Relaxed surfaces of Zn9S9CuI (Pmc21)

Miller indices refer to the conventional cell with roughly a = 3.8 Å, b = 33.5 Å, c = 6.3 Å. A slab's termination, or an adsorbate's site, needn't be the most stable one. Unless it was free, the lattice is the bulk crystal's, which may come from another functional.

A (010) slab (2 Cu, 2 I, 18 S and 18 Zn atoms), relaxed in r2SCAN+rVV10:
40
Lattice="3.842 0 0 0 6.275 0 0 0 45.4267" pbc="T T F"
I 0 3.836 7.049
Cu 0 6.184 8.051
S 1.921 0.743 8.573
Zn 1.921 2.991 8.706
Zn 1.921 0.029 10.757
S 1.921 3.942 10.787
S 0 0.791 11.863
Zn 0 3.122 11.868
Zn 0 0.002 14.045
S 0 3.934 14.05
S 1.921 0.796 15.111
Zn 1.921 3.135 15.119
Zn 1.921 0 17.297
S 1.921 3.934 17.308
S 0 0.797 18.36
Zn 0 3.137 18.375
Zn 0 0 20.547
S 0 3.934 20.563
S 1.921 0.797 21.611
Zn 1.921 3.137 21.628
Zn 1.921 0 23.799
S 1.921 3.935 23.816
S 0 0.797 24.864
Zn 0 3.137 24.88
Zn 0 0 27.052
S 0 3.934 27.067
S 1.921 0.796 28.119
Zn 1.921 3.137 28.13
S 1.921 3.934 30.316
Zn 1.921 6.273 30.307
S 0 0.797 31.377
Zn 0 3.14 31.382
S 0 3.928 33.563
Zn 0 6.259 33.558
S 1.921 0.805 34.639
Zn 1.921 3.167 34.67
Zn 1.921 6.128 36.72
S 1.921 3.88 36.853
Cu 0 3.046 37.375
I 0 0.698 38.378

A (021) slab (4 Cu, 4 I, 36 S and 36 Zn atoms), relaxed in r2SCAN+rVV10 with the first 32 atoms held:
80
Lattice="3.842 0 0 0 35.6694 0 0 0 25.4194" pbc="T T F"
Zn 0 30.326 10.733
Zn 1.921 11.891 10.767
Zn 0 21.104 10.812
S 0 23.428 10.811
Zn 1.921 2.868 10.988
S 1.921 5.195 10.959
I 0 13.728 11.041
S 1.921 31.604 11.104
Zn 1.921 18.132 11.772
Zn 1.921 27.275 11.87
Zn 0 9.022 12.002
S 1.921 20.399 11.966
S 0 2.152 12.111
Zn 0 35.493 12.142
S 0 28.553 12.243
S 1.921 10.312 12.406
Zn 0 24.222 13.014
Zn 1.921 5.994 13.156
I 0 16.931 13.189
Zn 1.921 32.446 13.289
S 1.921 34.776 13.263
S 1.921 25.504 13.38
S 0 7.272 13.532
Cu 0 14.046 13.595
Zn 1.921 21.148 14.2
Zn 0 2.955 14.31
Zn 0 29.398 14.426
S 0 31.728 14.408
S 1.921 13.507 14.483
S 0 22.455 14.521
Zn 1.921 11.22 14.579
S 1.921 4.232 14.679
I 0 14.7 6.958
S 1.921 32.866 7.241
S 1.921 23.479 7.411
S 0 5.255 7.571
Zn 0 22.369 7.695
Zn 1.921 30.823 7.847
Zn 1.921 4.152 7.853
Cu 0 12.417 8.012
S 0 29.618 8.425
S 1.921 11.408 8.505
S 0 20.251 8.57
S 1.921 2.026 8.719
Zn 1.921 19.012 8.798
Zn 0 0.829 8.987
Cu 0 16.121 9.031
Zn 1.921 9.295 9.117
Zn 0 27.513 9.117
Zn 1.921 33.289 9.413
S 1.921 26.45 9.635
S 1.921 17.038 9.742
Zn 1.921 24.097 9.661
Zn 0 5.903 9.818
S 0 8.24 9.775
S 0 34.573 10.033
S 1.921 28.618 15.423
Zn 1.921 35.274 15.539
S 0 10.41 15.602
Cu 0 18.119 15.609
S 1.921 19.259 15.618
S 0 1.06 15.7
Zn 1.921 26.269 15.69
Zn 0 8.027 15.835
Zn 1.921 14.201 16.655
Zn 0 23.476 16.849
S 0 25.712 16.763
Zn 0 32.527 16.77
S 1.921 7.477 16.919
Zn 1.921 5.232 16.979
Zn 1.921 20.824 17.082
S 1.921 33.761 17.137
Zn 0 2.557 17.24
I 0 16.022 17.212
Zn 1.921 29.875 17.347
Zn 0 11.706 17.473
S 1.921 22.709 18.022
S 0 4.453 18.159
S 0 30.667 18.17
S 1.921 12.597 18.291

A (100) slab (6 Cu, 6 I, 54 S and 54 Zn atoms), relaxed in r2SCAN+rVV10 with the first 40 atoms held:
120
Lattice="6.275 0 0 0 33.3887 0 0 0 23.885" pbc="T T F"
S 0.794 2.151 10.982
Zn 3.136 2.17 10.982
Zn 6.267 4.339 10.982
S 3.927 4.361 10.982
S 0.783 8.654 10.982
Zn 3.124 8.686 10.982
Zn 6.241 10.83 10.982
S 3.913 10.87 10.982
Cu 3.225 14.972 10.982
I 0.723 15.573 10.982
I 3.86 17.815 10.982
Cu 0.087 18.416 10.982
S 0.776 22.518 10.982
Zn 3.103 22.559 10.982
S 3.92 24.734 10.982
Zn 6.262 24.703 10.982
S 0.789 29.028 10.982
Zn 3.13 29.05 10.982
S 3.932 31.238 10.982
Zn 6.274 31.218 10.982
Zn 0 1.085 12.903
S 3.933 1.105 12.903
S 0.787 5.404 12.903
Zn 3.127 5.426 12.903
S 3.918 7.615 12.903
Zn 6.256 7.59 12.903
S 0.798 11.896 12.903
Zn 3.152 11.981 12.903
Zn 6.094 13.95 12.903
S 3.867 14.155 12.903
S 0.729 19.234 12.903
Zn 2.957 19.438 12.903
Zn 0.015 21.408 12.903
S 3.936 21.493 12.903
S 0.781 25.773 12.903
Zn 3.119 25.799 12.903
S 3.924 27.984 12.903
Zn 6.265 27.962 12.903
S 0.796 32.284 12.903
Zn 3.138 32.304 12.903
I 0.672 15.383 6.761
I 3.809 18.005 6.761
S 0.754 2.077 7.068
S 3.89 4.433 7.068
S 0.755 8.616 7.086
S 3.888 10.967 7.085
S 0.751 22.422 7.085
S 3.892 24.772 7.086
S 0.752 28.956 7.068
S 3.892 31.312 7.068
Zn 2.882 2.506 7.61
Zn 6.018 4.002 7.609
Zn 2.885 9.042 7.629
Zn 6.011 10.533 7.63
Zn 2.874 22.856 7.63
Zn 6.022 24.346 7.629
Zn 2.88 29.387 7.609
Zn 6.02 30.883 7.61
Cu 3.055 15.736 7.664
Cu 6.193 17.653 7.664
Zn 6.101 14.053 8.911
Zn 2.963 19.335 8.911
Zn 0.019 1.101 9.024
Zn 3.151 5.41 9.022
Zn 0.008 7.609 9.02
Zn 3.171 12.015 9.022
S 3.858 14.223 9.002
S 0.721 19.165 9.002
Zn 0.033 21.373 9.022
Zn 3.146 25.779 9.02
Zn 0.013 27.979 9.022
Zn 3.156 32.288 9.024
S 3.937 1.097 9.08
S 0.794 5.415 9.078
S 3.929 7.609 9.081
S 0.793 11.972 9.088
S 3.93 21.417 9.088
S 0.792 25.78 9.081
S 3.932 27.974 9.078
S 0.8 32.292 9.08
S 0.799 2.16 14.805
S 3.932 4.354 14.804
S 0.79 8.666 14.795
S 3.912 10.887 14.82
S 0.774 22.502 14.82
S 3.927 24.723 14.795
S 0.795 29.035 14.804
S 3.936 31.229 14.805
Zn 3.155 2.155 14.863
Zn 0.013 4.356 14.865
Zn 3.149 8.683 14.865
Zn 6.259 10.855 14.865
Zn 3.122 22.534 14.865
Zn 0.011 24.705 14.865
Zn 3.151 29.032 14.865
Zn 0.018 31.233 14.863
Cu 3.383 14.645 14.993
I 0.757 15.458 14.983
I 3.895 17.93 14.983
Cu 0.246 18.744 14.993
Zn 6.021 0.748 16.275
Zn 2.878 5.768 16.273
Zn 6.014 7.262 16.274
Zn 2.868 12.335 16.298
Zn 6.006 21.053 16.298
Zn 2.876 26.127 16.274
Zn 6.015 27.621 16.273
Zn 2.884 32.64 16.275
Zn 5.863 13.633 16.569
Zn 2.726 19.756 16.569
S 3.893 1.178 16.816
S 0.75 5.337 16.816
S 3.886 7.694 16.813
S 0.757 11.767 16.828
S 3.894 21.622 16.828
S 0.748 25.695 16.813
S 3.888 28.052 16.816
S 0.756 32.211 16.816
S 3.809 14.209 17.107
S 0.672 19.18 17.107

A (120) slab (6 Cu, 6 I, 54 S and 54 Zn atoms), relaxed in r2SCAN+rVV10:
120
Lattice="6.275 0 0 0 34.2615 0 0 0 25.1841" pbc="T T F"
I 3.661 19.662 6.513
S 0.791 27.217 7.041
S 0.79 2.946 7.429
S 3.942 29.5 7.574
S 0.807 12.818 7.75
Zn 2.909 27.514 7.672
Cu 5.659 19.788 7.838
S 3.856 15.262 7.92
S 3.94 5.22 7.964
Zn 6.069 28.959 8.029
Zn 2.909 3.232 8.064
S 0.789 23.578 8.115
Zn 6.069 4.687 8.421
Zn 2.908 13.273 8.393
Zn 5.889 14.565 8.374
S 0.785 33.564 8.485
Zn 0.113 25.7 8.652
Zn 2.892 23.816 8.754
S 3.999 25.797 8.759
S 0.783 9.275 8.88
Zn 0.107 1.425 9.032
Zn 3.05 20.209 9.021
S 3.993 1.508 9.146
Zn 2.887 33.78 9.137
Zn 0.079 11.388 9.414
S 0.81 20.007 9.389
Zn 2.888 9.527 9.514
S 3.978 11.524 9.494
Zn 3.187 30.033 9.68
Zn 0.095 22.184 9.799
S 0.837 30.024 9.77
S 3.987 22.159 9.871
Zn 3.186 5.768 10.066
Cu 3.46 15.3 10.086
S 0.836 5.754 10.163
Zn 0.058 32.208 10.173
I 0.817 16.015 10.331
S 3.983 32.148 10.278
Zn 0.055 7.933 10.576
S 3.978 7.887 10.657
I 3.9 18.276 10.8
S 0.849 26.388 10.815
Zn 3.193 26.414 10.904
Cu 0.167 18.736 11.089
S 0.849 2.118 11.193
Zn 3.193 2.143 11.288
S 3.99 28.55 11.333
Zn 0.061 28.513 11.377
S 0.857 12.101 11.565
S 3.99 4.28 11.717
Zn 3.216 12.184 11.652
Zn 0.06 4.239 11.763
Zn 6.179 14.121 12.049
S 3.932 14.338 12.008
Zn 3.171 22.75 12.001
S 0.836 22.757 11.959
S 0.849 32.763 12.32
Zn 0.053 24.907 12.407
Zn 3.191 32.755 12.397
S 3.983 24.891 12.465
S 0.845 8.508 12.719
Zn 0.054 0.645 12.787
Zn 3.191 8.493 12.777
S 3.986 0.637 12.864
Zn 3.042 19.279 13.135
S 3.974 10.642 13.225
Zn 0.033 10.65 13.183
S 0.794 19.062 13.176
Zn 3.198 29.161 13.421
Zn 0.079 21.216 13.532
S 0.852 29.119 13.467
S 3.994 21.299 13.62
Zn 3.199 4.887 13.807
S 0.853 4.85 13.851
Zn 0.056 31.257 13.896
S 3.987 31.282 13.992
Cu 3.304 14.664 14.095
Zn 0.055 6.986 14.28
S 3.987 7.012 14.369
I 0.763 15.124 14.384
S 0.841 25.513 14.527
Zn 3.192 25.466 14.609
S 0.845 1.252 14.907
I 3.955 17.385 14.854
Zn 3.196 1.192 15.011
S 3.973 27.646 15.022
Cu 0.322 18.1 15.098
Zn 0.048 27.632 15.118
S 0.849 11.241 15.313
S 3.974 3.375 15.414
Zn 3.233 11.216 15.385
Zn 0.049 3.367 15.504
S 0.841 21.876 15.69
Zn 6.026 23.873 15.67
S 3.948 13.393 15.795
Zn 3.217 22.011 15.77
S 0.855 31.892 16.038
Zn 6.024 33.881 16.047
Zn 6.187 13.19 16.163
Zn 3.245 31.975 16.152
S 3.92 24.125 16.304
S 0.861 7.603 16.425
Zn 6.03 9.584 16.43
Zn 3.251 7.699 16.532
S 3.922 34.097 16.699
Zn 2.751 18.835 16.81
Zn 6.045 20.127 16.791
Zn 2.932 28.713 16.763
S 3.927 9.822 17.069
Zn 6.047 30.167 17.12
Zn 2.932 4.441 17.155
S 0.803 28.18 17.22
Cu 2.522 13.612 17.346
S 0.718 18.138 17.264
S 3.945 20.581 17.434
Zn 6.047 5.886 17.512
S 0.804 3.9 17.61
S 3.928 30.454 17.755
S 3.929 6.183 18.143
I 0.523 13.738 18.671

A (021) slab (4 Cu, 4 I, 36 S and 36 Zn atoms), relaxed in r2SCAN+rVV10 with the first 32 atoms held:
80
Lattice="3.842 0 0 0 35.6694 0 0 0 25.4227" pbc="T T F"
Zn 1.921 18.132 10.587
Zn 1.921 27.275 10.684
Zn 0 9.022 10.816
S 1.921 20.399 10.78
S 0 2.152 10.926
Zn 0 35.493 10.956
S 0 28.553 11.057
S 1.921 10.312 11.22
Zn 0 24.222 11.828
Zn 1.921 5.994 11.97
I 0 16.931 12.004
Zn 1.921 32.446 12.103
S 1.921 34.776 12.077
S 1.921 25.504 12.195
S 0 7.272 12.346
Cu 0 14.046 12.409
Zn 1.921 21.148 13.014
Zn 0 2.955 13.124
Zn 0 29.398 13.241
S 0 31.728 13.222
S 1.921 13.507 13.297
S 0 22.455 13.335
Zn 1.921 11.22 13.394
S 1.921 4.232 13.493
Cu 0 18.373 14.134
Zn 1.921 35.581 14.277
S 1.921 19.364 14.447
Zn 1.921 26.35 14.374
S 1.921 28.68 14.359
Zn 0 8.126 14.526
S 0 10.448 14.497
S 0 1.189 14.645
S 1.921 11.388 7.238
S 0 29.801 7.198
S 0 20.353 7.359
S 1.921 2.183 7.515
Zn 1.921 19.172 7.6
Zn 0 1.073 7.79
Zn 0 27.754 7.803
Zn 1.921 9.357 7.864
S 1.921 26.551 8.387
S 0 8.237 8.536
S 1.921 17.108 8.517
Cu 0 16.101 8.74
S 0 34.639 8.687
Zn 1.921 33.439 8.952
Zn 1.921 24.431 9.058
Zn 0 6.142 9.229
Zn 1.921 11.808 9.394
Zn 0 30.231 9.365
Zn 0 21 9.557
S 0 23.379 9.6
Zn 1.921 2.77 9.772
S 1.921 5.114 9.761
I 0 13.721 9.805
S 1.921 31.517 9.995
S 0 25.6 15.387
S 1.921 7.333 15.523
Zn 1.921 13.83 15.515
Zn 0 32.233 15.497
Zn 0 23.269 15.594
S 1.921 33.682 15.659
Zn 1.921 4.989 15.81
I 0 15.83 15.939
Cu 0 18.223 16.521
Zn 1.921 20.494 16.496
S 1.921 22.703 16.699
Zn 1.921 29.484 16.716
S 0 4.419 16.884
Zn 0 11.24 16.853
Zn 0 2.183 16.962
S 0 30.712 17.09
S 1.921 12.488 17.238
Zn 1.921 35.173 17.206
Zn 0 26.849 17.317
Zn 1.921 8.597 17.445
S 1.921 1.392 18.135
S 1.921 27.633 18.14
S 0 9.39 18.267
I 0 19.754 18.391

A (001) slab (4 Cu, 4 I, 36 S and 36 Zn atoms), relaxed in r2SCAN+rVV10 with the first 21 atoms held:
80
Lattice="3.842 0 0 0 33.3887 0 0 0 27.6416" pbc="T T F"
Zn 1.921 19.438 13.248
Zn 0 2.17 13.427
Zn 1.921 5.426 13.418
Zn 0 8.686 13.415
Zn 1.921 11.981 13.443
Zn 0 22.559 13.394
Zn 1.921 25.799 13.41
Zn 0 29.05 13.421
Zn 1.921 32.304 13.429
Cu 0 14.972 13.516
S 1.921 1.105 14.224
S 0 4.361 14.217
S 1.921 7.615 14.209
S 0 10.87 14.204
S 1.921 14.155 14.158
I 0 17.815 14.151
S 1.921 21.493 14.227
S 0 24.734 14.211
S 1.921 27.984 14.215
S 0 31.238 14.223
Zn 1.921 13.95 16.385
S 1.921 14.18 7.493
Zn 1.921 11.954 7.637
S 1.921 7.346 7.839
Zn 0 8.483 7.758
S 0 10.778 7.824
Cu 0 14.683 8.408
Zn 1.921 14.038 9.964
Zn 1.921 7.638 10.158
Zn 0 10.854 10.314
I 0 15.721 10.843
S 1.921 19.28 10.78
S 0 2.093 10.925
S 1.921 11.999 10.94
S 0 22.627 10.914
S 1.921 25.83 10.929
S 0 29.065 10.94
Zn 0 4.307 11.038
S 1.921 5.462 11.035
S 0 8.665 10.98
S 1.921 32.302 10.95
Zn 1.921 21.478 11.268
Zn 1.921 28.006 11.641
Zn 1.921 1.069 11.693
Cu 0 18.683 11.651
Zn 0 24.799 11.658
Zn 0 31.234 11.656
Zn 0 4.437 16.635
Zn 1.921 7.869 16.643
Zn 0 10.897 16.785
S 1.921 5.527 17.233
Cu 0 17.952 17.29
S 0 22.348 17.294
S 1.921 25.685 17.327
S 0 29.021 17.347
S 1.921 32.333 17.311
S 0 2.279 17.373
S 0 8.712 17.439
S 1.921 11.969 17.385
I 0 15.406 17.549
S 1.921 18.951 17.524
Zn 1.921 21.208 17.835
Zn 1.921 1.156 17.873
Zn 0 24.549 17.88
Zn 1.921 27.894 17.886
Zn 0 31.242 17.901
Zn 1.921 5.126 19.48
Zn 0 2.499 19.896
Zn 1.921 18.917 19.857
Zn 0 22.304 19.897
Zn 1.921 25.677 19.911
Zn 0 29.035 19.918
Zn 1.921 32.421 19.943
S 1.921 1.279 20.366
S 1.921 21.201 20.407
S 0 24.555 20.42
S 1.921 27.915 20.448
S 0 31.279 20.439
S 0 4.675 20.575
I 0 17.67 21.084

A (031) slab (4 Cu, 4 I, 36 S and 36 Zn atoms), relaxed in r2SCAN+rVV10 with the first 31 atoms held:
80
Lattice="3.842 0 0 0 38.33 0 0 0 25.174" pbc="T T F"
S 0 9.85 10.559
S 1.921 22.196 10.827
Zn 0 7.56 10.944
Zn 1.921 13.604 10.946
I 0 15.462 10.936
Zn 1.921 19.926 10.984
Zn 0 26.134 11.277
S 1.921 27.457 11.443
S 0 33.765 11.504
Zn 0 31.465 11.88
Zn 1.921 37.734 11.956
S 0 0.723 12.124
S 1.921 7.017 12.162
Zn 1.921 4.722 12.548
Zn 0 10.958 12.606
I 0 18.956 12.568
S 1.921 12.295 12.808
Zn 1.921 23.278 12.92
S 0 24.619 13.037
S 1.921 30.927 13.095
Cu 0 16.167 13.411
Zn 1.921 28.627 13.467
Zn 0 34.898 13.554
S 1.921 36.218 13.724
S 0 4.186 13.767
Zn 0 1.89 14.155
Zn 1.921 8.143 14.211
S 0 9.464 14.386
S 1.921 15.77 14.371
Cu 0 20.708 14.452
S 1.921 21.735 14.61
S 1.921 9.335 7.188
S 0 21.649 7.484
S 1.921 28.052 7.507
Zn 0 8.287 7.624
Zn 1.921 20.577 7.905
S 0 1.275 8.133
Cu 0 12.96 8.159
S 1.921 33.247 8.164
Zn 1.921 26.095 8.419
Zn 0 32.123 8.605
S 0 6.35 8.857
S 1.921 12.654 8.858
S 1.921 18.6 9.072
Zn 0 37.647 9.059
S 0 25.034 9.191
Zn 1.921 5.183 9.266
Zn 1.921 10.365 9.283
Cu 0 17.735 9.47
Zn 0 22.752 9.537
Zn 1.921 28.934 9.553
S 0 30.286 9.925
S 1.921 36.618 9.918
Zn 0 2.078 10.156
Zn 1.921 34.277 10.208
S 1.921 3.469 10.632
S 0 28.053 14.636
Zn 1.921 13.482 14.987
Zn 0 25.652 15.171
Zn 1.921 31.783 15.218
S 0 33.251 15.267
S 1.921 1.343 15.36
Zn 1.921 37.374 15.786
Zn 0 5.149 15.885
S 1.921 6.523 15.923
Zn 1.921 17.306 15.92
S 0 13.029 16.102
S 1.921 25.335 16.347
Zn 0 29.467 16.37
Zn 0 10.818 16.492
Zn 1.921 23.078 16.538
Zn 0 34.949 16.561
I 0 18.666 16.907
Zn 1.921 2.821 17.078
S 1.921 30.494 17.079
S 0 36.993 17.14
Zn 1.921 8.219 17.299
S 0 3.806 17.749
S 1.921 10.277 17.786
I 0 22.325 18.191
